Relaxed crystal structures

ScAl4Bi4 (P4/mmm), relaxed in r2SCAN+rVV10:
{"group": "P4/mmm", "cell": {"a": 3.337, "c": 20.432}, "sites": [["Sc", "1a", 0, 0, 0], ["Al", "2g", 0, 0, 0.4348], ["Al", "2h", 0.5, 0.5, 0.366], ["Bi", "2g", 0, 0, 0.2691], ["Bi", "2h", 0.5, 0.5, 0.1068]]}

ScAl4Bi4 (P-3m1), relaxed in r2SCAN+rVV10:
{"group": "P-3m1", "cell": {"a": 4.299, "c": 16.675}, "sites": [["Sc", "1a", 0, 0, 0], ["Bi", "2d", "1/3", "2/3", 0.1073], ["Al", "2d", "2/3", "1/3", 0.1911], ["Al", "2d", "2/3", "1/3", 0.3461], ["Bi", "2d", "1/3", "2/3", 0.414]]}

ScAl4Bi4 (Pm), relaxed in r2SCAN+rVV10:
{"group": "Pm", "cell": {"a": 8.093, "b": 4.192, "c": 54.319, "beta": 92.15}, "sites": [["Sc", "1a", 0, 0, 0], ["Sc", "1a", 0.4992, 0, -0.0002], ["Al", "1b", 0.2486, 0.5, -0.0007], ["Al", "1b", 0.7485, 0.5, -0.0008], ["Al", "1a", 0.2589, 0, 0.0369], ["Al", "1a", 0.7589, 0, 0.0368], ["Al", "1b", 0.0086, 0.5, 0.036], ["Al", "1b", 0.5079, 0.5, 0.036], ["Sc", "1a", 0.0179, 0, 0.0738], ["Sc", "1a", 0.5181, 0, 0.0738], ["Al", "1b", 0.268, 0.5, 0.0741], ["Al", "1b", 0.768, 0.5, 0.074], ["Al", "1a", 0.2774, 0, 0.1115], ["Al", "1a", 0.7775, 0, 0.1115], ["Al", "1b", 0.0275, 0.5, 0.1114], ["Al", "1b", 0.5274, 0.5, 0.1113], ["Sc", "1a", 0.0371, 0, 0.149], ["Sc", "1a", 0.5368, 0, 0.149], ["Al", "1b", 0.2869, 0.5, 0.149], ["Al", "1b", 0.7869, 0.5, 0.149], ["Al", "1a", 0.2964, 0, 0.1864], ["Al", "1a", 0.7961, 0, 0.1864], ["Al", "1b", 0.0462, 0.5, 0.1864], ["Al", "1b", 0.5464, 0.5, 0.1864], ["Sc", "1a", 0.0557, 0, 0.2234], ["Sc", "1a", 0.5553, 0, 0.2236], ["Al", "1b", 0.3058, 0.5, 0.2245], ["Al", "1b", 0.8058, 0.5, 0.2245], ["Al", "1a", 0.3141, 0, 0.2619], ["Al", "1a", 0.8158, 0, 0.2618], ["Al", "1b", 0.0649, 0.5, 0.2619], ["Al", "1b", 0.5652, 0.5, 0.2619], ["Al", "1a", 0.0753, 0, 0.2966], ["Al", "1a", 0.5722, 0, 0.2963], ["Al", "1b", 0.3238, 0.5, 0.2989], ["Al", "1b", 0.8245, 0.5, 0.2984], ["Al", "1a", 0.3331, 0, 0.3336], ["Al", "1a", 0.8323, 0, 0.3322], ["Al", "1b", 0.0823, 0.5, 0.3341], ["Al", "1b", 0.5836, 0.5, 0.3337], ["Bi", "1a", 0.0863, 0, 0.3713], ["Bi", "1a", 0.5999, 0, 0.3709], ["Bi", "1a", 0.3511, 0, 0.4222], ["Bi", "1b", 0.8459, 0.5, 0.4188], ["Bi", "1a", 0.6936, 0, 0.4512], ["Bi", "1b", 0.1735, 0.5, 0.4512], ["Bi", "1a", 0.9899, 0, 0.4975], ["Bi", "1b", 0.4875, 0.5, 0.4968], ["Bi", "1a", 0.3286, 0, 0.5278], ["Bi", "1b", 0.8224, 0.5, 0.5276], ["Bi", "1a", 0.6261, 0, 0.5737], ["Bi", "1b", 0.125, 0.5, 0.5736], ["Bi", "1a", 0.9647, 0, 0.6043], ["Bi", "1b", 0.4628, 0.5, 0.6041], ["Bi", "1a", 0.2607, 0, 0.6501], ["Bi", "1b", 0.7608, 0.5, 0.65], ["Bi", "1a", 0.5996, 0, 0.6806], ["Bi", "1b", 0.0994, 0.5, 0.6806], ["Bi", "1a", 0.8951, 0, 0.7265], ["Bi", "1b", 0.3971, 0.5, 0.7265], ["Bi", "1a", 0.2344, 0, 0.757], ["Bi", "1b", 0.7352, 0.5, 0.7572], ["Bi", "1a", 0.5285, 0, 0.8028], ["Bi", "1b", 1.0349, 0.5, 0.8031], ["Bi", "1a", 0.8689, 0, 0.8333], ["Bi", "1b", 0.3713, 0.5, 0.8339], ["Bi", "1a", 0.1578, 0, 0.8796], ["Bi", "1b", 0.6791, 0.5, 0.8795], ["Bi", "1a", 0.5026, 0, 0.9086], ["Bi", "1b", 1.0084, 0.5, 0.9121], ["Bi", "1a", 0.2375, 0, 0.9605], ["Bi", "1a", 0.7421, 0, 0.9605]]}

ScAl4Bi4 (Pm), relaxed in r2SCAN+rVV10:
{"group": "Pm", "cell": {"a": 4.19, "b": 4.122, "c": 104.489, "beta": 89.17}, "sites": [["Sc", "1a", 0, 0, 0], ["Al", "1b", 0.4983, 0.5, 0.0006], ["Al", "1a", 0.4922, 0, 0.0191], ["Al", "1b", -0.0072, 0.5, 0.0193], ["Sc", "1a", -0.0158, 0, 0.0386], ["Al", "1b", 0.4839, 0.5, 0.0387], ["Al", "1a", 0.4771, 0, 0.058], ["Al", "1b", -0.023, 0.5, 0.0581], ["Sc", "1a", -0.0302, 0, 0.0775], ["Al", "1b", 0.4698, 0.5, 0.0774], ["Al", "1a", 0.4627, 0, 0.0968], ["Al", "1b", -0.0373, 0.5, 0.0969], ["Sc", "1a", -0.0444, 0, 0.1162], ["Al", "1b", 0.4557, 0.5, 0.1162], ["Al", "1a", 0.4487, 0, 0.1356], ["Al", "1b", -0.0514, 0.5, 0.1356], ["Sc", "1a", -0.0583, 0, 0.1549], ["Al", "1b", 0.4416, 0.5, 0.155], ["Al", "1a", 0.4346, 0, 0.1743], ["Al", "1b", -0.0653, 0.5, 0.1743], ["Sc", "1a", -0.0724, 0, 0.1937], ["Al", "1b", 0.4276, 0.5, 0.1937], ["Al", "1a", 0.4206, 0, 0.2131], ["Al", "1b", -0.0794, 0.5, 0.2131], ["Sc", "1a", -0.0865, 0, 0.2325], ["Al", "1b", 0.4135, 0.5, 0.2325], ["Al", "1a", 0.4064, 0, 0.2518], ["Al", "1b", -0.0938, 0.5, 0.2518], ["Sc", "1a", -0.101, 0, 0.271], ["Al", "1b", 0.3988, 0.5, 0.2715], ["Al", "1a", 0.3917, 0, 0.2908], ["Al", "1b", -0.1088, 0.5, 0.2908], ["Al", "1a", -0.1152, 0, 0.3089], ["Al", "1b", 0.3848, 0.5, 0.3093], ["Al", "1a", 0.3778, 0, 0.3276], ["Al", "1b", -0.1227, 0.5, 0.3275], ["Al", "1a", -0.1304, 0, 0.3455], ["Al", "1b", 0.3711, 0.5, 0.3463], ["Al", "1a", 0.3652, 0, 0.3639], ["Al", "1b", -0.1366, 0.5, 0.3641], ["Bi", "1a", -0.1483, 0, 0.3836], ["Bi", "1a", 0.3726, 0, 0.4092], ["Bi", "1b", -0.1686, 0.5, 0.4216], ["Bi", "1b", 0.4564, 0.5, 0.4477], ["Bi", "1a", -0.1035, 0, 0.4603], ["Bi", "1a", 0.5012, 0, 0.4858], ["Bi", "1b", -0.0599, 0.5, 0.4984], ["Bi", "1b", 0.5441, 0.5, 0.5239], ["Bi", "1a", -0.017, 0, 0.5365], ["Bi", "1a", 0.5888, 0, 0.562], ["Bi", "1b", 0.0291, 0.5, 0.5746], ["Bi", "1b", 0.6354, 0.5, 0.6002], ["Bi", "1a", 0.0755, 0, 0.6127], ["Bi", "1a", 0.6829, 0, 0.6383], ["Bi", "1b", 0.123, 0.5, 0.6509], ["Bi", "1b", 0.7298, 0.5, 0.6765], ["Bi", "1a", 0.1701, 0, 0.689], ["Bi", "1a", 0.7762, 0, 0.7146], ["Bi", "1b", 0.2169, 0.5, 0.7271], ["Bi", "1b", 0.8249, 0.5, 0.7527], ["Bi", "1a", 0.2651, 0, 0.7653], ["Bi", "1a", 0.8736, 0, 0.7909], ["Bi", "1b", 0.3136, 0.5, 0.8034], ["Bi", "1b", 0.9189, 0.5, 0.829], ["Bi", "1a", 0.3576, 0, 0.8416], ["Bi", "1a", 0.9594, 0, 0.867], ["Bi", "1b", 0.3971, 0.5, 0.8796], ["Bi", "1b", 0.9918, 0.5, 0.9049], ["Bi", "1a", 0.4303, 0, 0.9176], ["Bi", "1a", 1.0419, 0, 0.9432], ["Bi", "1b", 0.4988, 0.5, 0.9556], ["Bi", "1b", 0.0218, 0.5, 0.9799]]}

ScAl4Bi4 (Pm), relaxed in r2SCAN+rVV10:
{"group": "Pm", "cell": {"a": 5.695, "b": 4.15, "c": 75.848, "beta": 89.76}, "sites": [["Sc", "1a", 0, 0, 0], ["Al", "1a", 0.5018, 0, -0.0021], ["Al", "1b", 0.2458, 0.5, 0.0183], ["Al", "1b", 0.7459, 0.5, 0.0176], ["Sc", "1a", 0.4959, 0, 0.0364], ["Al", "1a", -0.0038, 0, 0.0375], ["Al", "1b", 0.2455, 0.5, 0.056], ["Al", "1b", 0.746, 0.5, 0.0558], ["Sc", "1a", -0.0062, 0, 0.0753], ["Al", "1a", 0.4942, 0, 0.0749], ["Al", "1b", 0.2428, 0.5, 0.0941], ["Al", "1b", 0.743, 0.5, 0.0941], ["Sc", "1a", 0.492, 0, 0.1131], ["Al", "1a", -0.0081, 0, 0.1131], ["Al", "1b", 0.2407, 0.5, 0.1321], ["Al", "1b", 0.7408, 0.5, 0.1321], ["Sc", "1a", -0.0104, 0, 0.1511], ["Al", "1a", 0.4897, 0, 0.1511], ["Al", "1b", 0.2382, 0.5, 0.1701], ["Al", "1b", 0.7388, 0.5, 0.1701], ["Sc", "1a", 0.4875, 0, 0.1891], ["Al", "1a", -0.0126, 0, 0.1891], ["Al", "1b", 0.2359, 0.5, 0.2081], ["Al", "1b", 0.7369, 0.5, 0.2081], ["Sc", "1a", -0.0145, 0, 0.2274], ["Al", "1a", 0.4854, 0, 0.227], ["Al", "1b", 0.2321, 0.5, 0.2464], ["Al", "1b", 0.7362, 0.5, 0.2464], ["Sc", "1a", 0.4832, 0, 0.2645], ["Al", "1a", -0.0167, 0, 0.266], ["Al", "1b", 0.2307, 0.5, 0.2845], ["Al", "1b", 0.7329, 0.5, 0.2847], ["Al", "1a", -0.0189, 0, 0.3029], ["Al", "1a", 0.4804, 0, 0.3031], ["Al", "1b", 0.2237, 0.5, 0.3213], ["Al", "1b", 0.7336, 0.5, 0.3214], ["Al", "1a", -0.0211, 0, 0.3401], ["Al", "1a", 0.4777, 0, 0.3398], ["Al", "1b", 0.2326, 0.5, 0.3578], ["Al", "1b", 0.7099, 0.5, 0.358], ["Bi", "1a", -0.0299, 0, 0.3804], ["Bi", "1b", 0.374, 0.5, 0.397], ["Bi", "1a", 0.6928, 0, 0.4215], ["Bi", "1b", 0.0783, 0.5, 0.4316], ["Bi", "1a", 0.4126, 0, 0.457], ["Bi", "1b", 0.7621, 0.5, 0.4719], ["Bi", "1a", 0.1186, 0, 0.4978], ["Bi", "1b", 0.4948, 0.5, 0.5076], ["Bi", "1a", 0.8519, 0, 0.5336], ["Bi", "1b", 0.1898, 0.5, 0.5489], ["Bi", "1a", 0.5567, 0, 0.5755], ["Bi", "1b", 0.9305, 0.5, 0.5848], ["Bi", "1a", 0.2961, 0, 0.6113], ["Bi", "1b", 0.6312, 0.5, 0.6269], ["Bi", "1a", -0.0009, 0, 0.6534], ["Bi", "1b", 0.3732, 0.5, 0.6627], ["Bi", "1a", 0.7412, 0, 0.6892], ["Bi", "1b", 0.0755, 0.5, 0.7048], ["Bi", "1a", 0.4454, 0, 0.7314], ["Bi", "1b", 0.8189, 0.5, 0.7407], ["Bi", "1a", 0.189, 0, 0.7674], ["Bi", "1b", 0.5239, 0.5, 0.7829], ["Bi", "1a", 0.8911, 0, 0.8094], ["Bi", "1b", 0.2658, 0.5, 0.8188], ["Bi", "1a", 0.6321, 0, 0.8452], ["Bi", "1b", -0.0309, 0.5, 0.8605], ["Bi", "1a", 0.3343, 0, 0.8871], ["Bi", "1b", 0.7081, 0.5, 0.8964], ["Bi", "1a", 0.074, 0, 0.9232], ["Bi", "1b", 0.4241, 0.5, 0.9372], ["Bi", "1a", 0.7632, 0, 0.9645], ["Bi", "1b", 0.1947, 0.5, 0.9745]]}

ScAl4Bi4 (P1), relaxed in r2SCAN+rVV10:
{"group": "P1", "cell": {"a": 8.018, "b": 4.191, "c": 54.305, "alpha": 88.92, "beta": 88.8, "gamma": 90}, "sites": [["Sc", "1a", 0, 0, 0], ["Sc", "1a", 0.4996, -0.0007, 0.0025], ["Al", "1a", 0.2522, 0.4992, 0.0034], ["Al", "1a", 0.7464, 0.4987, 0.0045], ["Al", "1a", 0.2416, -0.0097, 0.0393], ["Al", "1a", 0.747, -0.0098, 0.0395], ["Al", "1a", -0.0049, 0.4903, 0.0391], ["Al", "1a", 0.4924, 0.4901, 0.0399], ["Sc", "1a", -0.0114, -0.0192, 0.0776], ["Sc", "1a", 0.4887, -0.0191, 0.0773], ["Al", "1a", 0.2382, 0.4808, 0.0775], ["Al", "1a", 0.7393, 0.4809, 0.0774], ["Al", "1a", 0.2336, -0.0284, 0.1152], ["Al", "1a", 0.7332, -0.0286, 0.1152], ["Al", "1a", -0.0167, 0.4715, 0.1152], ["Al", "1a", 0.4836, 0.4716, 0.1152], ["Sc", "1a", -0.022, -0.0376, 0.153], ["Sc", "1a", 0.4782, -0.0379, 0.1531], ["Al", "1a", 0.2282, 0.4624, 0.1529], ["Al", "1a", 0.728, 0.4621, 0.1529], ["Al", "1a", 0.2228, -0.0466, 0.1906], ["Al", "1a", 0.7228, -0.0474, 0.1906], ["Al", "1a", -0.027, 0.4532, 0.1906], ["Al", "1a", 0.4731, 0.4528, 0.1907], ["Sc", "1a", -0.0322, -0.0555, 0.228], ["Sc", "1a", 0.4678, -0.0568, 0.228], ["Al", "1a", 0.2176, 0.4437, 0.2286], ["Al", "1a", 0.7177, 0.4437, 0.2286], ["Al", "1a", 0.2112, -0.064, 0.2668], ["Al", "1a", 0.7113, -0.0676, 0.2668], ["Al", "1a", -0.0378, 0.4377, 0.2666], ["Al", "1a", 0.4621, 0.4308, 0.2667], ["Al", "1a", -0.0464, -0.0668, 0.3028], ["Al", "1a", 0.4533, -0.0833, 0.3028], ["Al", "1a", 0.2067, 0.4292, 0.3029], ["Al", "1a", 0.7069, 0.4206, 0.3029], ["Al", "1a", 0.1948, -0.075, 0.3385], ["Al", "1a", 0.695, -0.0929, 0.3385], ["Al", "1a", -0.0465, 0.4328, 0.3384], ["Al", "1a", 0.4536, 0.3995, 0.3384], ["Bi", "1a", 0.8379, 0.1373, 0.386], ["Bi", "1a", 0.3381, 0.6677, 0.386], ["Bi", "1a", 0.1572, 0.169, 0.4182], ["Bi", "1a", 0.6576, 0.6202, 0.4183], ["Bi", "1a", 0.4516, 0.1298, 0.4619], ["Bi", "1a", -0.0482, 0.6371, 0.4619], ["Bi", "1a", 0.7757, 0.132, 0.4933], ["Bi", "1a", 0.276, 0.6196, 0.4934], ["Bi", "1a", 0.0638, 0.1137, 0.5385], ["Bi", "1a", 0.5638, 0.6146, 0.5385], ["Bi", "1a", 0.3886, 0.1076, 0.5694], ["Bi", "1a", 0.8887, 0.6057, 0.5694], ["Bi", "1a", 0.6752, 0.0952, 0.6155], ["Bi", "1a", 0.1751, 0.5955, 0.6154], ["Bi", "1a", -0.0002, 0.088, 0.6462], ["Bi", "1a", 0.4995, 0.5876, 0.6462], ["Bi", "1a", 0.288, 0.0765, 0.6925], ["Bi", "1a", 0.7885, 0.5759, 0.6923], ["Bi", "1a", 0.6124, 0.0685, 0.7231], ["Bi", "1a", 0.1105, 0.569, 0.7232], ["Bi", "1a", 0.9028, 0.0575, 0.7698], ["Bi", "1a", 0.4068, 0.5567, 0.7687], ["Bi", "1a", 0.2285, 0.0493, 0.7995], ["Bi", "1a", 0.7227, 0.55, 0.8005], ["Bi", "1a", 0.5209, 0.0383, 0.8466], ["Bi", "1a", 0.034, 0.538, 0.8445], ["Bi", "1a", 0.8495, 0.0308, 0.8746], ["Bi", "1a", 0.3381, 0.5303, 0.8788], ["Bi", "1a", 0.1516, 0.0197, 0.9219], ["Bi", "1a", 0.6694, 0.5194, 0.9197], ["Bi", "1a", 0.4776, 0.0126, 0.9482], ["Bi", "1a", -0.0414, 0.5107, 0.9571]]}

ScAl4Bi4 (Pm), relaxed in r2SCAN+rVV10:
{"group": "Pm", "cell": {"a": 8.954, "b": 4.189, "c": 49.029, "beta": 92.09}, "sites": [["Sc", "1a", 0, 0, 0], ["Al", "1b", 0.5067, 0.5, 0.0036], ["Al", "1b", 0.8106, 0.5, 0.0204], ["Al", "1a", 0.3134, 0, 0.0197], ["Sc", "1a", 0.6141, 0, 0.04], ["Al", "1b", 0.1097, 0.5, 0.0389], ["Al", "1b", 0.4173, 0.5, 0.0579], ["Al", "1a", 0.9171, 0, 0.0573], ["Sc", "1a", 0.2201, 0, 0.0759], ["Al", "1b", 0.7215, 0.5, 0.0765], ["Al", "1b", 0.0232, 0.5, 0.0945], ["Al", "1a", 0.5235, 0, 0.095], ["Sc", "1a", 0.8281, 0, 0.1135], ["Al", "1b", 0.3273, 0.5, 0.1135], ["Al", "1b", 0.6323, 0.5, 0.1323], ["Al", "1a", 0.1316, 0, 0.132], ["Sc", "1a", 0.4357, 0, 0.1509], ["Al", "1b", 0.9351, 0.5, 0.1509], ["Al", "1b", 0.2389, 0.5, 0.1693], ["Al", "1a", 0.7397, 0, 0.1694], ["Sc", "1a", 0.0427, 0, 0.1883], ["Al", "1b", 0.5433, 0.5, 0.188], ["Al", "1b", 0.8467, 0.5, 0.2071], ["Al", "1a", 0.3469, 0, 0.2063], ["Sc", "1a", 0.6488, 0, 0.225], ["Al", "1b", 0.1489, 0.5, 0.2254], ["Al", "1b", 0.4578, 0.5, 0.2446], ["Al", "1a", 0.952, 0, 0.2446], ["Sc", "1a", 0.2601, 0, 0.2611], ["Al", "1b", 0.7597, 0.5, 0.2641], ["Al", "1b", 0.0633, 0.5, 0.2819], ["Al", "1a", 0.5649, 0, 0.2829], ["Al", "1a", 0.8745, 0, 0.2981], ["Al", "1b", 0.3722, 0.5, 0.2998], ["Al", "1b", 0.6721, 0.5, 0.3183], ["Al", "1a", 0.1811, 0, 0.3182], ["Al", "1a", 0.4788, 0, 0.3401], ["Al", "1b", 0.9754, 0.5, 0.3365], ["Al", "1b", 0.2751, 0.5, 0.3521], ["Al", "1a", 0.7768, 0, 0.3498], ["Bi", "1a", 0.0433, 0, 0.3824], ["Bi", "1b", 0.5324, 0.5, 0.386], ["Bi", "1a", 0.7988, 0, 0.4284], ["Bi", "1b", 0.2935, 0.5, 0.4306], ["Bi", "1a", 0.4593, 0, 0.4641], ["Bi", "1b", 0.9547, 0.5, 0.4635], ["Bi", "1a", 0.2177, 0, 0.5075], ["Bi", "1b", 0.7151, 0.5, 0.5074], ["Bi", "1a", 0.871, 0, 0.5422], ["Bi", "1b", 0.3716, 0.5, 0.5424], ["Bi", "1a", 0.6319, 0, 0.5858], ["Bi", "1b", 0.1314, 0.5, 0.5859], ["Bi", "1a", 0.2863, 0, 0.6207], ["Bi", "1b", 0.7862, 0.5, 0.6207], ["Bi", "1a", 0.0468, 0, 0.6643], ["Bi", "1b", 0.5468, 0.5, 0.6643], ["Bi", "1a", 0.7018, 0, 0.6991], ["Bi", "1b", 0.2018, 0.5, 0.699], ["Bi", "1a", 0.4615, 0, 0.7426], ["Bi", "1b", 0.9635, 0.5, 0.7431], ["Bi", "1a", 0.1179, 0, 0.778], ["Bi", "1b", 0.6188, 0.5, 0.777], ["Bi", "1a", 0.8745, 0, 0.8215], ["Bi", "1b", 0.3828, 0.5, 0.8214], ["Bi", "1a", 0.5414, 0, 0.8555], ["Bi", "1b", 0.0323, 0.5, 0.8561], ["Bi", "1a", 0.285, 0, 0.8975], ["Bi", "1b", 0.8009, 0.5, 0.9022], ["Bi", "1a", 0.9791, 0, 0.9337], ["Bi", "1b", 0.4566, 0.5, 0.9308], ["Bi", "1a", 0.6792, 0, 0.9766], ["Bi", "1b", 0.2143, 0.5, 0.9778]]}

ScAl4Bi4 (P2/m), relaxed in r2SCAN+rVV10:
{"group": "P2/m", "cell": {"a": 8.097, "b": 4.197, "c": 54.36, "beta": 92.36}, "sites": [["Sc", "2m", 0.5799, 0, 0.8341], ["Sc", "2m", 0.079, 0, 0.834], ["Al", "2n", 0.8286, 0.5, 0.8335], ["Al", "2n", 0.3282, 0.5, 0.8334], ["Al", "2m", 0.8397, 0, 0.871], ["Al", "2m", 0.3396, 0, 0.8709], ["Al", "2n", 0.5893, 0.5, 0.8701], ["Al", "2n", 0.0885, 0.5, 0.8701], ["Sc", "2m", 0.5995, 0, 0.9074], ["Sc", "2m", 0.0996, 0, 0.9074], ["Al", "2n", 0.8499, 0.5, 0.9089], ["Al", "2n", 0.3499, 0.5, 0.9089], ["Al", "2m", 0.8602, 0, 0.9463], ["Al", "2m", 0.3604, 0, 0.9463], ["Al", "2n", 0.6103, 0.5, 0.946], ["Al", "2n", 0.1102, 0.5, 0.946], ["Al", "2m", 0.6201, 0, 0.982], ["Al", "2m", 0.12, 0, 0.9819], ["Al", "2n", 0.87, 0.5, 0.9823], ["Al", "2n", 0.3702, 0.5, 0.9823], ["Bi", "2m", 0.1702, 0, 0.5153], ["Bi", "2n", 0.6699, 0.5, 0.5153], ["Bi", "2m", 0.4659, 0, 0.561], ["Bi", "2n", 0.9678, 0.5, 0.5611], ["Bi", "2m", 0.8065, 0, 0.5916], ["Bi", "2n", 0.3071, 0.5, 0.5917], ["Bi", "2m", 0.1011, 0, 0.6373], ["Bi", "2n", 0.6074, 0.5, 0.6376], ["Bi", "2m", 0.4426, 0, 0.6677], ["Bi", "2n", 0.9447, 0.5, 0.6683], ["Bi", "2m", 0.7334, 0, 0.7139], ["Bi", "2n", 0.2546, 0.5, 0.7139], ["Bi", "2m", 0.0789, 0, 0.7429], ["Bi", "2n", 0.585, 0.5, 0.7464], ["Bi", "2m", 0.8164, 0, 0.7947], ["Bi", "2m", 0.3208, 0, 0.7947]]}

ScAl4Bi4 (Pm), no spin, relaxed in r2SCAN+rVV10:
{"group": "Pm", "cell": {"a": 8.005, "b": 4.182, "c": 54.952, "beta": 91.19}, "sites": [["Al", "1a", 0, 0, -0.001], ["Al", "1a", 0.4999, 0, -0.002], ["Al", "1b", 0.2494, 0.5, -0.0023], ["Al", "1b", 0.7507, 0.5, -0.0024], ["Al", "1a", 0.2557, 0, 0.0367], ["Al", "1a", 0.755, 0, 0.0366], ["Sc", "1b", 0.0055, 0.5, 0.0371], ["Sc", "1b", 0.5054, 0.5, 0.0367], ["Al", "1a", 0.0109, 0, 0.0739], ["Al", "1a", 0.5106, 0, 0.0738], ["Al", "1b", 0.2612, 0.5, 0.0739], ["Al", "1b", 0.7602, 0.5, 0.0738], ["Al", "1a", 0.266, 0, 0.111], ["Al", "1a", 0.7659, 0, 0.1111], ["Sc", "1b", 0.016, 0.5, 0.1112], ["Sc", "1b", 0.516, 0.5, 0.1112], ["Al", "1a", 0.0212, 0, 0.1484], ["Al", "1a", 0.5213, 0, 0.1484], ["Al", "1b", 0.2712, 0.5, 0.1484], ["Al", "1b", 0.7713, 0.5, 0.1485], ["Al", "1a", 0.2765, 0, 0.1856], ["Al", "1a", 0.7765, 0, 0.1856], ["Sc", "1b", 0.0267, 0.5, 0.1857], ["Sc", "1b", 0.5263, 0.5, 0.1857], ["Al", "1a", 0.0315, 0, 0.2228], ["Al", "1a", 0.5319, 0, 0.2228], ["Al", "1b", 0.2818, 0.5, 0.2229], ["Al", "1b", 0.7816, 0.5, 0.2229], ["Al", "1a", 0.2868, 0, 0.2604], ["Al", "1a", 0.7868, 0, 0.2604], ["Sc", "1b", 0.037, 0.5, 0.2596], ["Sc", "1b", 0.5366, 0.5, 0.2598], ["Al", "1a", 0.042, 0, 0.2971], ["Al", "1a", 0.5407, 0, 0.2971], ["Al", "1b", 0.2901, 0.5, 0.2992], ["Al", "1b", 0.7932, 0.5, 0.2987], ["Al", "1a", 0.2942, 0, 0.3337], ["Al", "1a", 0.7952, 0, 0.3327], ["Al", "1b", 0.0448, 0.5, 0.3343], ["Al", "1b", 0.5458, 0.5, 0.3336], ["Bi", "1a", 0.0432, 0, 0.3713], ["Bi", "1a", 0.5532, 0, 0.3707], ["Bi", "1a", 0.3117, 0, 0.4216], ["Bi", "1b", 0.8053, 0.5, 0.4177], ["Bi", "1a", 0.6488, 0, 0.4502], ["Bi", "1b", 0.1271, 0.5, 0.4503], ["Bi", "1a", 0.9537, 0, 0.4965], ["Bi", "1b", 0.4514, 0.5, 0.4957], ["Bi", "1a", 0.2857, 0, 0.5265], ["Bi", "1b", 0.7799, 0.5, 0.5264], ["Bi", "1a", 0.5942, 0, 0.5725], ["Bi", "1b", 0.0932, 0.5, 0.5724], ["Bi", "1a", 0.9248, 0, 0.6028], ["Bi", "1b", 0.4238, 0.5, 0.6027], ["Bi", "1a", 0.2338, 0, 0.6489], ["Bi", "1b", 0.7335, 0.5, 0.6489], ["Bi", "1a", 0.5641, 0, 0.6792], ["Bi", "1b", 0.0641, 0.5, 0.6791], ["Bi", "1a", 0.8735, 0, 0.7253], ["Bi", "1b", 0.3741, 0.5, 0.7253], ["Bi", "1a", 0.204, 0, 0.7555], ["Bi", "1b", 0.7044, 0.5, 0.7556], ["Bi", "1a", 0.5133, 0, 0.8017], ["Bi", "1b", 0.0171, 0.5, 0.8018], ["Bi", "1a", 0.8444, 0, 0.8318], ["Bi", "1b", 0.3457, 0.5, 0.8323], ["Bi", "1a", 0.1521, 0, 0.8786], ["Bi", "1b", 0.6688, 0.5, 0.8784], ["Bi", "1a", 0.4871, 0, 0.9074], ["Bi", "1b", -0.0084, 0.5, 0.9104], ["Bi", "1a", 0.2384, 0, 0.9604], ["Bi", "1a", 0.7507, 0, 0.9602]]}

ScAl4Bi4 (P2/m), no spin, relaxed in r2SCAN+rVV10:
{"group": "P2/m", "cell": {"a": 7.954, "b": 4.121, "c": 28.832, "beta": 96.81}, "sites": [["Al", "1a", 0, 0, 0], ["Al", "1d", 0.5, 0, 0], ["Al", "2n", 0.2493, 0.5, 0], ["Sc", "2n", 0.031, 0.5, 0.072], ["Sc", "2n", 0.5307, 0.5, 0.0713], ["Al", "2m", 0.2805, 0, 0.0715], ["Al", "2m", 0.7812, 0, 0.0716], ["Al", "2m", 0.0629, 0, 0.1463], ["Al", "2m", 0.5621, 0, 0.1446], ["Al", "2n", 0.3138, 0.5, 0.1468], ["Al", "2n", 0.8122, 0.5, 0.1469], ["Bi", "2m", 0.3497, 0, 0.2191], ["Bi", "2m", 0.8391, 0, 0.2192], ["Bi", "2m", 0.1347, 0, 0.3227], ["Bi", "2n", 0.6293, 0.5, 0.3174], ["Bi", "2m", 0.4882, 0, 0.3789], ["Bi", "2n", 0.9733, 0.5, 0.3793], ["Bi", "2m", 0.8245, 0, 0.4711], ["Bi", "2n", 0.3265, 0.5, 0.4702]]}

ScAl4Bi4 (P21/m), relaxed in r2SCAN+rVV10:
{"group": "P2_1/m", "cell": {"a": 7.966, "b": 4.126, "c": 56.731, "beta": 88.41}, "sites": [["Bi", "2e", 0.8702, 0.25, 0.0246], ["Bi", "2e", 0.3699, 0.25, 0.0246], ["Al", "2e", 0.6128, 0.25, 0.0617], ["Al", "2e", 0.1128, 0.25, 0.0617], ["Al", "2e", 0.863, 0.75, 0.061], ["Al", "2e", 0.363, 0.75, 0.061], ["Sc", "2e", 0.6055, 0.75, 0.0991], ["Sc", "2e", 0.1055, 0.75, 0.0992], ["Al", "2e", 0.8554, 0.25, 0.0992], ["Al", "2e", 0.3556, 0.25, 0.0992], ["Al", "2e", 0.5984, 0.25, 0.1354], ["Al", "2e", 0.0983, 0.25, 0.1353], ["Al", "2e", 0.848, 0.75, 0.1353], ["Al", "2e", 0.3488, 0.75, 0.1353], ["Sc", "2e", 0.5913, 0.75, 0.1716], ["Sc", "2e", 0.0913, 0.75, 0.1713], ["Al", "2e", 0.8411, 0.25, 0.1714], ["Al", "2e", 0.3416, 0.25, 0.1714], ["Al", "2e", 0.5838, 0.25, 0.2091], ["Al", "2e", 0.084, 0.25, 0.2083], ["Al", "2e", 0.8345, 0.75, 0.2094], ["Al", "2e", 0.3329, 0.75, 0.2094], ["Bi", "2e", 0.8323, 0.25, 0.2458], ["Bi", "2e", 0.3213, 0.25, 0.2459], ["Bi", "2e", 0.5627, 0.25, 0.298], ["Bi", "2e", 0.0589, 0.75, 0.2953], ["Bi", "2e", 0.8863, 0.25, 0.3263], ["Bi", "2e", 0.3708, 0.75, 0.3265], ["Bi", "2e", 0.1745, 0.25, 0.3726], ["Bi", "2e", 0.6729, 0.75, 0.3722], ["Bi", "2e", 0.4939, 0.25, 0.402], ["Bi", "2e", 0.9904, 0.75, 0.4019], ["Bi", "2e", 0.785, 0.25, 0.4477], ["Bi", "2e", 0.2842, 0.75, 0.4476], ["Bi", "2e", 0.1037, 0.25, 0.4772], ["Bi", "2e", 0.6028, 0.75, 0.4772]]}
